Relaxed structures from a DFT study of N at the Σ5 (310)[001] symmetric tilt grain boundary in fcc Rh

They can include metastable forms and reference structures, such as a clean host or a free molecule. Learned potentials proposed many of the starting structures, and made any amorphous part.

A periodic cell (NRh152), relaxed in r2SCAN with the first 24 atoms held:
153
Lattice="7.6012 6.0093 0 -7.6012 6.0093 0 0 0 23.541" pbc="T T T"
Rh -1.9 2.79 0.584
Rh 1.9 2.79 0.584
Rh -1.9 8.799 0.584
Rh 1.9 8.799 0.584
Rh 0 0.885 0.99
Rh -3.801 6.894 0.99
Rh 0 6.894 0.99
Rh 3.801 6.894 0.99
Rh -5.701 5.105 1.767
Rh -1.9 5.105 1.767
Rh 1.9 5.105 1.767
Rh 5.701 5.105 1.767
Rh -1.9 2.1 21.774
Rh 1.9 2.1 21.774
Rh -1.9 8.109 21.774
Rh 1.9 8.109 21.774
Rh -3.8 3.89 22.551
Rh 0 3.889 22.551
Rh 3.8 3.89 22.551
Rh 0 9.899 22.551
Rh -5.701 5.795 22.957
Rh -1.9 5.795 22.957
Rh 1.9 5.794 22.957
Rh 5.701 5.795 22.957
Rh -3.8 3.297 2.26
Rh 0 3.295 2.264
Rh 3.8 3.297 2.258
Rh 0 9.306 2.259
Rh -5.699 7.509 2.849
Rh -1.9 7.509 2.845
Rh 1.903 7.508 2.845
Rh 5.702 7.51 2.849
Rh -3.803 5.691 3.475
Rh -0.001 5.691 3.478
Rh 3.801 5.692 3.476
Rh -0.001 11.703 3.474
Rh -1.9 3.886 4.103
Rh 1.899 3.886 4.103
Rh -1.901 9.897 4.098
Rh 1.899 9.896 4.098
Rh 0 2.088 4.679
Rh -3.801 8.102 4.676
Rh 0 8.102 4.663
Rh 3.801 8.101 4.676
Rh -1.903 6.308 5.248
Rh 1.901 6.308 5.248
Rh -5.701 6.306 5.253
Rh 5.699 6.306 5.254
Rh -3.801 4.496 5.873
Rh -0.002 4.494 5.876
Rh 3.797 4.496 5.873
Rh -0.002 10.51 5.867
Rh -1.902 2.681 6.494
Rh 1.897 2.681 6.494
Rh -1.903 8.699 6.485
Rh 1.897 8.699 6.485
Rh -0.005 0.889 7.075
Rh -3.809 6.902 7.065
Rh -0.004 6.923 7.055
Rh 3.802 6.901 7.064
Rh -5.713 5.105 7.645
Rh -1.904 5.105 7.646
Rh 1.897 5.106 7.646
Rh 5.706 5.104 7.645
Rh -3.807 3.302 8.264
Rh -0.002 3.27 8.279
Rh 3.801 3.302 8.264
Rh -0.003 9.312 8.27
Rh -5.712 7.484 8.908
Rh -1.926 7.511 8.863
Rh 1.917 7.511 8.865
Rh 5.702 7.484 8.908
Rh -0.003 5.662 9.397
Rh -3.809 5.699 9.466
Rh 3.801 5.699 9.469
Rh -0.003 11.7 9.51
Rh -1.93 3.861 9.981
Rh 1.921 3.862 9.981
Rh -1.917 9.899 9.997
Rh 1.909 9.9 9.996
Rh -0.003 2.095 10.791
Rh -3.806 8.113 10.757
Rh 3.801 8.113 10.758
Rh -0.003 8.238 10.842
Rh -5.688 6.204 11.188
Rh -1.994 6.191 11.21
Rh 1.986 6.192 11.211
Rh 5.682 6.204 11.188
N -0.006 6.323 11.249
Rh -1.911 3.222 12.353
Rh 1.904 3.221 12.352
Rh -1.941 9.245 12.372
Rh 1.936 9.246 12.371
Rh -3.816 5.133 12.814
Rh -0.003 5.127 12.841
Rh 3.805 5.132 12.813
Rh -0.007 11.139 12.76
Rh -5.715 6.918 13.542
Rh 5.706 6.919 13.542
Rh -1.954 6.939 13.591
Rh 1.946 6.94 13.591
Rh -0.003 8.736 14.041
Rh -0.003 2.693 14.055
Rh -3.821 8.731 14.069
Rh 3.814 8.731 14.069
Rh -1.895 4.512 14.641
Rh 1.888 4.512 14.64
Rh 5.701 4.51 14.643
Rh 1.892 10.519 14.643
Rh -0.002 0.3 15.268
Rh -3.821 6.325 15.281
Rh 3.817 6.325 15.282
Rh -0.003 6.353 15.273
Rh -1.892 2.12 15.895
Rh 1.891 2.12 15.895
Rh -1.903 8.139 15.903
Rh 1.902 8.139 15.903
Rh -3.797 3.918 16.475
Rh -0.002 3.92 16.468
Rh 3.795 3.917 16.475
Rh -0.002 9.925 16.476
Rh -5.705 5.704 17.05
Rh -1.903 5.711 17.046
Rh 1.897 5.711 17.046
Rh 5.701 5.703 17.05
Rh -0.002 1.503 17.668
Rh -3.806 7.517 17.669
Rh -0.002 7.521 17.674
Rh 3.802 7.519 17.669
Rh -1.9 3.315 18.287
Rh 1.897 3.316 18.288
Rh -1.903 9.326 18.295
Rh 1.9 9.326 18.295
Rh -3.801 5.106 18.864
Rh -0.002 5.105 18.863
Rh 3.797 5.106 18.864
Rh -0.002 11.114 18.87
Rh -5.703 6.9 19.439
Rh -1.903 6.9 19.438
Rh 1.897 6.9 19.438
Rh 5.696 6.899 19.439
Rh -0.002 2.695 20.064
Rh -3.803 8.706 20.067
Rh -0.002 8.707 20.068
Rh 3.8 8.706 20.067
Rh -5.7 4.51 20.697
Rh -1.899 4.509 20.693
Rh 1.9 4.51 20.692
Rh 5.699 4.51 20.697
Rh 0 0.297 21.279
Rh -3.8 6.306 21.28
Rh 0 6.305 21.277
Rh 3.799 6.306 21.28

A periodic cell (NRh152), relaxed in r2SCAN with the first 24 atoms held:
153
Lattice="7.6012 6.0093 0 -7.6012 6.0093 0 0 0 23.541" pbc="T T T"
Rh -1.9 2.79 0.584
Rh 1.9 2.79 0.584
Rh -1.9 8.799 0.584
Rh 1.9 8.799 0.584
Rh 0 0.885 0.99
Rh -3.801 6.894 0.99
Rh 0 6.894 0.99
Rh 3.801 6.894 0.99
Rh -5.701 5.105 1.767
Rh -1.9 5.105 1.767
Rh 1.9 5.105 1.767
Rh 5.701 5.105 1.767
Rh -1.9 2.1 21.774
Rh 1.9 2.1 21.774
Rh -1.9 8.109 21.774
Rh 1.9 8.109 21.774
Rh -3.8 3.89 22.551
Rh 0 3.889 22.551
Rh 3.8 3.89 22.551
Rh 0 9.899 22.551
Rh -5.701 5.795 22.957
Rh -1.9 5.795 22.957
Rh 1.9 5.794 22.957
Rh 5.701 5.795 22.957
Rh -3.8 3.293 2.261
Rh 0 3.292 2.262
Rh 3.801 3.292 2.262
Rh 0 9.304 2.262
Rh -5.7 7.505 2.847
Rh -1.899 7.504 2.846
Rh 1.901 7.508 2.842
Rh 5.702 7.505 2.846
Rh -3.803 5.686 3.477
Rh -0.001 5.688 3.474
Rh 3.799 5.687 3.473
Rh 0.001 11.696 3.477
Rh -1.902 3.88 4.1
Rh 1.899 3.877 4.1
Rh -1.901 9.889 4.1
Rh 1.9 9.888 4.102
Rh -0.001 2.082 4.675
Rh -3.801 8.091 4.675
Rh -0.001 8.091 4.676
Rh 3.8 8.091 4.676
Rh 1.9 6.302 5.241
Rh -5.702 6.297 5.253
Rh -1.904 6.3 5.25
Rh 5.702 6.3 5.25
Rh -3.804 4.484 5.872
Rh -0.004 4.492 5.862
Rh 3.799 4.491 5.861
Rh -0.001 10.493 5.871
Rh -1.908 2.669 6.49
Rh 1.897 2.681 6.491
Rh -1.899 8.678 6.49
Rh 1.897 8.679 6.493
Rh -0.007 0.88 7.073
Rh -3.802 6.89 7.073
Rh -0.005 6.893 7.067
Rh 3.798 6.893 7.068
Rh -1.904 5.095 7.64
Rh 1.896 5.098 7.633
Rh 5.697 5.094 7.639
Rh -5.704 5.088 7.654
Rh -0.027 3.307 8.237
Rh 3.821 3.307 8.237
Rh -3.803 3.27 8.267
Rh -0.004 9.278 8.267
Rh -5.708 7.459 8.847
Rh -1.915 7.468 8.911
Rh 1.896 7.466 8.905
Rh 5.704 7.468 8.911
Rh -3.783 5.624 9.473
Rh -0.007 5.692 9.48
Rh 3.8 5.692 9.481
Rh -0.027 11.631 9.472
Rh -1.899 3.867 9.983
Rh 1.896 3.951 9.961
Rh -1.91 9.876 9.983
Rh 1.896 9.856 9.963
N 1.899 2.04 10.816
Rh -0.11 2.076 10.82
Rh -3.696 8.087 10.822
Rh -0.009 8.095 10.793
Rh 3.805 8.094 10.794
Rh -5.706 6.092 11.247
Rh -1.894 6.168 11.188
Rh 1.896 6.213 11.191
Rh 5.687 6.167 11.188
Rh 1.896 9.259 12.347
Rh -1.919 3.259 12.368
Rh 1.898 3.298 12.397
Rh -1.888 9.268 12.368
Rh -3.791 5.13 12.817
Rh -0.008 5.158 12.808
Rh 3.797 5.159 12.81
Rh -0.022 11.139 12.817
Rh -1.902 6.937 13.536
Rh 1.897 6.933 13.545
Rh 5.694 6.937 13.536
Rh -5.704 6.931 13.585
Rh 0.002 8.738 14.048
Rh 3.792 8.738 14.046
Rh -0.012 2.739 14.074
Rh -3.795 8.748 14.074
Rh -5.704 4.525 14.639
Rh -1.904 4.532 14.649
Rh 5.697 4.532 14.649
Rh 1.896 4.535 14.676
Rh -0.009 0.333 15.272
Rh -3.797 6.343 15.273
Rh -0.001 6.344 15.269
Rh 3.797 6.344 15.269
Rh -1.903 2.135 15.891
Rh 1.899 2.141 15.901
Rh -1.898 8.144 15.892
Rh 1.899 8.144 15.891
Rh -3.803 3.927 16.47
Rh -0.001 3.932 16.478
Rh 3.798 3.932 16.478
Rh -0.001 9.936 16.47
Rh -5.704 5.719 17.045
Rh -1.903 5.72 17.048
Rh 5.698 5.72 17.048
Rh 1.898 5.729 17.069
Rh -0.003 1.518 17.668
Rh -3.802 7.527 17.669
Rh -0.003 7.528 17.668
Rh 3.8 7.528 17.668
Rh -1.903 3.324 18.29
Rh 1.899 3.326 18.296
Rh -1.901 9.334 18.289
Rh 1.899 9.332 18.287
Rh -3.804 5.113 18.863
Rh -0.003 5.114 18.869
Rh 3.799 5.115 18.87
Rh -0.001 11.123 18.863
Rh -5.705 6.907 19.437
Rh -1.904 6.907 19.439
Rh 1.897 6.908 19.442
Rh 5.698 6.907 19.439
Rh -0.002 2.701 20.067
Rh -3.802 8.71 20.067
Rh -0.001 8.711 20.068
Rh 3.798 8.711 20.067
Rh -5.701 4.514 20.692
Rh -1.9 4.513 20.693
Rh 1.9 4.513 20.697
Rh 5.701 4.513 20.694
Rh 0 0.3 21.278
Rh -3.801 6.309 21.278
Rh -0.002 6.31 21.283
Rh 3.801 6.31 21.283

A periodic cell (NRh152), relaxed in r2SCAN with the first 24 atoms held:
153
Lattice="7.6012 6.0093 0 -7.6012 6.0093 0 0 0 23.541" pbc="T T T"
Rh -1.9 2.79 0.584
Rh 1.9 2.79 0.584
Rh -1.9 8.799 0.584
Rh 1.9 8.799 0.584
Rh 0 0.885 0.99
Rh -3.801 6.894 0.99
Rh 0 6.894 0.99
Rh 3.801 6.894 0.99
Rh -5.701 5.105 1.767
Rh -1.9 5.105 1.767
Rh 1.9 5.105 1.767
Rh 5.701 5.105 1.767
Rh -1.9 2.1 21.774
Rh 1.9 2.1 21.774
Rh -1.9 8.109 21.774
Rh 1.9 8.109 21.774
Rh -3.8 3.89 22.551
Rh 0 3.889 22.551
Rh 3.8 3.89 22.551
Rh 0 9.899 22.551
Rh -5.701 5.795 22.957
Rh -1.9 5.795 22.957
Rh 1.9 5.794 22.957
Rh 5.701 5.795 22.957
Rh -3.8 3.293 2.261
Rh 0 3.295 2.261
Rh 3.801 3.294 2.264
Rh 0 9.305 2.261
Rh -5.701 7.507 2.848
Rh -1.898 7.507 2.847
Rh 1.901 7.505 2.848
Rh 5.702 7.506 2.848
Rh -3.802 5.689 3.475
Rh 0 5.687 3.477
Rh 3.8 5.687 3.478
Rh -0.002 11.697 3.477
Rh -1.899 3.879 4.1
Rh 1.899 3.88 4.104
Rh -1.901 9.889 4.104
Rh 1.897 9.889 4.1
Rh -0.001 2.083 4.677
Rh -3.801 8.091 4.678
Rh 0.001 8.092 4.677
Rh 3.801 8.091 4.677
Rh -5.704 6.299 5.255
Rh -1.898 6.299 5.253
Rh 1.9 6.299 5.255
Rh 5.7 6.298 5.255
Rh -3.802 4.491 5.854
Rh -0.003 4.485 5.875
Rh 3.799 4.485 5.875
Rh -0.001 10.494 5.876
Rh -1.909 2.673 6.495
Rh 1.898 2.671 6.495
Rh -1.904 8.68 6.495
Rh 1.904 8.683 6.495
Rh -0.002 0.881 7.068
Rh -3.805 6.888 7.071
Rh -0.005 6.89 7.069
Rh 3.797 6.892 7.076
Rh -5.694 5.087 7.642
Rh -1.914 5.087 7.641
Rh 1.899 5.089 7.646
Rh 5.696 5.09 7.647
Rh -3.804 3.278 8.292
Rh -0.005 3.277 8.266
Rh 3.798 3.276 8.275
Rh 0 9.287 8.266
Rh -5.698 7.47 8.906
Rh -1.912 7.47 8.906
Rh 1.894 7.473 8.895
Rh 5.698 7.473 8.896
Rh -3.804 5.677 9.499
Rh -0.022 5.674 9.463
Rh 3.797 5.656 9.476
Rh 0.016 11.684 9.463
Rh -1.901 3.87 9.972
Rh 1.888 3.857 9.976
Rh -1.896 9.865 9.976
Rh 1.893 9.88 9.974
Rh 0.009 2.09 10.772
Rh -3.802 8.09 10.791
Rh -0.013 8.099 10.772
Rh 3.798 8.04 10.884
Rh 1.828 6.154 11.135
Rh 5.766 6.152 11.135
Rh -5.715 6.189 11.183
Rh -1.893 6.187 11.182
Rh -1.848 3.32 12.343
Rh 1.842 9.327 12.344
Rh 1.897 3.25 12.351
Rh -1.902 9.259 12.351
Rh 3.796 5.149 12.725
N 3.798 7.194 12.668
Rh -3.807 5.201 12.764
Rh 0.005 5.169 12.816
Rh -0.017 11.177 12.815
Rh -5.707 6.944 13.534
Rh -1.903 6.944 13.534
Rh 1.906 6.963 13.502
Rh 5.688 6.962 13.5
Rh -3.804 8.736 14.046
Rh 3.799 8.779 14.046
Rh 0.001 2.733 14.052
Rh -0.008 8.743 14.052
Rh -5.698 4.538 14.646
Rh -1.911 4.538 14.646
Rh 1.894 4.518 14.645
Rh 5.699 4.519 14.645
Rh -0.004 0.336 15.258
Rh -3.803 6.333 15.265
Rh -0.002 6.346 15.257
Rh 3.798 6.327 15.322
Rh -1.895 2.14 15.899
Rh 1.903 2.135 15.884
Rh -1.905 8.145 15.885
Rh 1.891 8.15 15.899
Rh -3.804 3.928 16.472
Rh -0.001 3.935 16.465
Rh 3.798 3.927 16.463
Rh -0.002 9.945 16.465
Rh 1.892 5.721 17.042
Rh 5.702 5.719 17.043
Rh -5.695 5.721 17.053
Rh -1.912 5.721 17.053
Rh -0.001 1.516 17.659
Rh -3.803 7.53 17.663
Rh -0.004 7.524 17.659
Rh 3.798 7.531 17.669
Rh -1.9 3.325 18.287
Rh 1.896 3.323 18.285
Rh -1.899 9.332 18.285
Rh 1.898 9.335 18.287
Rh -3.803 5.12 18.87
Rh -0.004 5.115 18.861
Rh 3.798 5.112 18.861
Rh -0.001 11.125 18.861
Rh -5.706 6.909 19.437
Rh -1.902 6.91 19.437
Rh 1.895 6.907 19.436
Rh 5.699 6.906 19.436
Rh -0.002 2.703 20.065
Rh -3.802 8.711 20.064
Rh -0.002 8.712 20.064
Rh 3.799 8.71 20.064
Rh -5.7 4.512 20.693
Rh -1.903 4.512 20.693
Rh 1.9 4.513 20.692
Rh 5.701 4.513 20.692
Rh 0 0.299 21.277
Rh -3.801 6.309 21.279
Rh -0.001 6.308 21.277
Rh 3.8 6.309 21.276

A periodic cell (NRh152), relaxed in r2SCAN with the first 24 atoms held:
153
Lattice="7.6012 6.0093 0 -7.6012 6.0093 0 0 0 23.541" pbc="T T T"
Rh -1.9 2.79 0.584
Rh 1.9 2.79 0.584
Rh -1.9 8.799 0.584
Rh 1.9 8.799 0.584
Rh 0 0.885 0.99
Rh -3.801 6.894 0.99
Rh 0 6.894 0.99
Rh 3.801 6.894 0.99
Rh -5.701 5.105 1.767
Rh -1.9 5.105 1.767
Rh 1.9 5.105 1.767
Rh 5.701 5.105 1.767
Rh -1.9 2.1 21.774
Rh 1.9 2.1 21.774
Rh -1.9 8.109 21.774
Rh 1.9 8.109 21.774
Rh -3.8 3.89 22.551
Rh 0 3.889 22.551
Rh 3.8 3.89 22.551
Rh 0 9.899 22.551
Rh -5.701 5.795 22.957
Rh -1.9 5.795 22.957
Rh 1.9 5.794 22.957
Rh 5.701 5.795 22.957
Rh -3.8 3.287 2.26
Rh 0.001 3.288 2.26
Rh 3.8 3.287 2.259
Rh 0 9.298 2.261
Rh -5.7 7.498 2.844
Rh -1.898 7.498 2.846
Rh 1.902 7.502 2.842
Rh 5.703 7.498 2.846
Rh -3.801 5.676 3.475
Rh 0.003 5.679 3.475
Rh 3.797 5.677 3.474
Rh 0 11.686 3.475
Rh -1.899 3.868 4.098
Rh 1.9 3.863 4.1
Rh -1.902 9.877 4.097
Rh 1.9 9.878 4.101
Rh 0.002 2.065 4.672
Rh -3.803 8.075 4.672
Rh 0.001 8.079 4.674
Rh 3.799 8.078 4.674
Rh -5.701 6.278 5.25
Rh -1.901 6.283 5.246
Rh 1.9 6.284 5.248
Rh 5.698 6.283 5.245
Rh -3.797 4.464 5.869
Rh -0.006 4.469 5.862
Rh 3.802 4.469 5.861
Rh -0.007 10.474 5.869
Rh -1.9 2.647 6.486
Rh 1.898 2.655 6.487
Rh -1.906 8.657 6.485
Rh 1.898 8.658 6.491
Rh -0.007 0.856 7.067
Rh -3.8 6.865 7.067
Rh -0.01 6.869 7.065
Rh 3.804 6.869 7.065
Rh -5.704 5.06 7.633
Rh -1.898 5.069 7.642
Rh 1.896 5.08 7.62
Rh 5.692 5.069 7.641
Rh -3.785 3.238 8.262
Rh -0.01 3.267 8.251
Rh 3.804 3.268 8.25
Rh -0.022 9.246 8.263
Rh -5.705 7.426 8.85
Rh 1.897 7.405 8.895
Rh -1.935 7.461 8.918
Rh 5.726 7.461 8.917
Rh -3.792 5.604 9.445
Rh -0.017 11.613 9.444
Rh -0.024 5.668 9.483
Rh 3.817 5.667 9.484
Rh 1.897 3.878 9.885
Rh 1.897 9.781 9.902
Rh -1.883 3.841 9.996
Rh -1.925 9.849 9.995
Rh 0.078 2.049 10.803
Rh -3.887 8.059 10.81
Rh 0.003 8.059 10.79
Rh 3.793 8.056 10.79
Rh -5.707 5.91 11.222
Rh 1.896 6.139 11.189
Rh -1.929 6.184 11.179
Rh 5.722 6.183 11.18
N 1.895 1.791 11.703
Rh 1.896 9.292 12.328
Rh -1.899 3.252 12.361
Rh 1.897 3.589 12.362
Rh -1.91 9.262 12.361
Rh -3.756 5.123 12.823
Rh -0.077 5.23 12.822
Rh 3.867 5.23 12.824
Rh -0.056 11.131 12.824
Rh -5.703 7.017 13.539
Rh -1.924 6.969 13.54
Rh 1.896 6.967 13.529
Rh 5.717 6.969 13.541
Rh 0.001 8.757 14.042
Rh 3.792 8.758 14.042
Rh -0.008 2.804 14.093
Rh -3.799 8.813 14.092
Rh -5.704 4.572 14.625
Rh -1.91 4.556 14.653
Rh 1.897 4.591 14.708
Rh 5.701 4.556 14.654
Rh -0.007 0.363 15.263
Rh -3.799 6.372 15.263
Rh -0.008 6.379 15.273
Rh 3.803 6.38 15.273
Rh -1.897 2.166 15.89
Rh 1.898 2.158 15.891
Rh -1.905 8.175 15.891
Rh 1.898 8.181 15.878
Rh -3.806 3.952 16.467
Rh 0.004 3.96 16.489
Rh 3.793 3.96 16.49
Rh 0.001 9.963 16.466
Rh -5.704 5.739 17.039
Rh -1.903 5.743 17.049
Rh 5.698 5.743 17.049
Rh 1.897 5.763 17.072
Rh -0.001 1.534 17.668
Rh -3.805 7.543 17.668
Rh -0.004 7.554 17.666
Rh 3.8 7.553 17.666
Rh -1.902 3.341 18.288
Rh 1.9 3.341 18.298
Rh 1.899 9.348 18.288
Rh -1.902 9.351 18.287
Rh -3.803 5.126 18.863
Rh -0.004 5.133 18.869
Rh 3.8 5.133 18.869
Rh -0.002 11.135 18.863
Rh -5.704 6.916 19.435
Rh -1.904 6.919 19.438
Rh 1.897 6.923 19.447
Rh 5.698 6.919 19.438
Rh -0.002 2.711 20.065
Rh -3.802 8.72 20.066
Rh -0.002 8.722 20.069
Rh 3.799 8.722 20.069
Rh -5.701 4.52 20.693
Rh -1.899 4.519 20.693
Rh 1.899 4.522 20.698
Rh 5.7 4.519 20.694
Rh 0 0.305 21.277
Rh -3.801 6.314 21.277
Rh -0.002 6.316 21.284
Rh 3.801 6.317 21.285

A periodic cell (NRh152), relaxed in r2SCAN with the first 24 atoms held:
153
Lattice="7.6012 6.0093 0 -7.6012 6.0093 0 0 0 23.541" pbc="T T T"
Rh -1.9 2.79 0.584
Rh 1.9 2.79 0.584
Rh -1.9 8.799 0.584
Rh 1.9 8.799 0.584
Rh 0 0.885 0.99
Rh -3.801 6.894 0.99
Rh 0 6.894 0.99
Rh 3.801 6.894 0.99
Rh -5.701 5.105 1.767
Rh -1.9 5.105 1.767
Rh 1.9 5.105 1.767
Rh 5.701 5.105 1.767
Rh -1.9 2.1 21.774
Rh 1.9 2.1 21.774
Rh -1.9 8.109 21.774
Rh 1.9 8.109 21.774
Rh -3.8 3.89 22.551
Rh 0 3.889 22.551
Rh 3.8 3.89 22.551
Rh 0 9.899 22.551
Rh -5.701 5.795 22.957
Rh -1.9 5.795 22.957
Rh 1.9 5.794 22.957
Rh 5.701 5.795 22.957
Rh -3.8 3.296 2.256
Rh 0.001 3.294 2.263
Rh 3.801 3.293 2.26
Rh 0.001 9.302 2.26
Rh -5.698 7.506 2.847
Rh -1.898 7.504 2.848
Rh 1.902 7.505 2.846
Rh 5.701 7.507 2.846
Rh -3.802 5.685 3.477
Rh 0 5.686 3.478
Rh 3.8 5.686 3.475
Rh 0.001 11.698 3.473
Rh -1.901 3.878 4.101
Rh 1.9 3.879 4.103
Rh -1.901 9.887 4.098
Rh 1.902 9.885 4.103
Rh 0.001 2.081 4.675
Rh -3.8 8.09 4.677
Rh 0.003 8.088 4.675
Rh 3.799 8.093 4.67
Rh 5.701 6.3 5.246
Rh -5.699 6.296 5.254
Rh -1.901 6.297 5.251
Rh 1.901 6.297 5.252
Rh -3.799 4.484 5.878
Rh -0.003 4.483 5.874
Rh 3.802 4.483 5.869
Rh 0.001 10.497 5.855
Rh -1.903 2.671 6.491
Rh 1.897 2.669 6.493
Rh -1.893 8.678 6.487
Rh 1.895 8.682 6.495
Rh -0.004 0.877 7.068
Rh -3.804 6.885 7.068
Rh -0.002 6.89 7.078
Rh 3.803 6.894 7.054
Rh -5.711 5.083 7.643
Rh 1.896 5.09 7.643
Rh 5.723 5.084 7.625
Rh -1.903 5.088 7.651
Rh -3.803 3.277 8.273
Rh -0.011 3.273 8.273
Rh 3.808 3.273 8.253
Rh -0.007 9.287 8.289
Rh -5.713 7.448 8.898
Rh -1.913 7.48 8.893
Rh 1.902 7.466 8.895
Rh 5.703 7.477 8.906
Rh 3.834 5.685 9.396
Rh -3.814 5.675 9.479
Rh -0.011 5.654 9.458
Rh -0.01 11.684 9.497
Rh 1.903 3.813 9.934
Rh -1.915 3.868 9.995
Rh -1.921 9.889 9.981
Rh 1.905 9.873 9.971
Rh 0.001 2.076 10.789
Rh -3.814 8.095 10.76
Rh -0.04 8.115 10.821
Rh 3.79 8.09 10.778
Rh 2.095 5.992 11.2
Rh -5.704 6.177 11.187
Rh -1.96 6.201 11.166
Rh 5.678 6.191 11.182
N 0.627 6.825 12.081
Rh 1.917 3.249 12.339
Rh -1.912 3.225 12.355
Rh -1.924 9.259 12.362
Rh 1.912 9.351 12.355
Rh -0.081 5.148 12.752
Rh -3.8 5.156 12.798
Rh -0.025 11.184 12.784
Rh 3.857 5.107 12.858
Rh -5.715 6.943 13.533
Rh 5.698 6.934 13.544
Rh 1.896 7.023 13.534
Rh -1.959 6.947 13.552
Rh -0.002 2.724 14.042
Rh -3.814 8.74 14.06
Rh -0.019 8.801 14.093
Rh 3.804 8.754 14.06
Rh -1.901 4.522 14.635
Rh 1.891 4.533 14.644
Rh -5.704 4.541 14.657
Rh 5.701 4.53 14.662
Rh -0.001 0.319 15.273
Rh -3.818 6.343 15.272
Rh 3.805 6.348 15.27
Rh -0.026 6.357 15.278
Rh -1.895 2.136 15.888
Rh 1.889 2.142 15.884
Rh 1.902 8.147 15.898
Rh -1.908 8.15 15.897
Rh -3.801 3.929 16.474
Rh -0.004 3.935 16.458
Rh 3.791 3.939 16.47
Rh 0.005 9.941 16.489
Rh -1.911 5.722 17.043
Rh 1.893 5.727 17.036
Rh -5.701 5.726 17.054
Rh 5.711 5.718 17.065
Rh -0.002 1.522 17.665
Rh -3.808 7.53 17.667
Rh -0.004 7.531 17.67
Rh 3.8 7.526 17.664
Rh -1.901 3.323 18.284
Rh 1.897 3.328 18.285
Rh -1.908 9.335 18.29
Rh 1.904 9.335 18.298
Rh -3.8 5.116 18.864
Rh -0.005 5.113 18.86
Rh 3.797 5.117 18.863
Rh -0.003 11.125 18.869
Rh -5.705 6.909 19.441
Rh -1.905 6.908 19.436
Rh 1.897 6.905 19.436
Rh 5.698 6.908 19.44
Rh -0.002 2.702 20.065
Rh -3.805 8.712 20.066
Rh -0.001 8.711 20.066
Rh 3.799 8.712 20.066
Rh -5.704 4.515 20.696
Rh -1.9 4.512 20.693
Rh 1.899 4.514 20.692
Rh 5.699 4.513 20.695
Rh -0.001 0.302 21.283
Rh -3.8 6.308 21.279
Rh -0.001 6.309 21.276
Rh 3.8 6.31 21.279
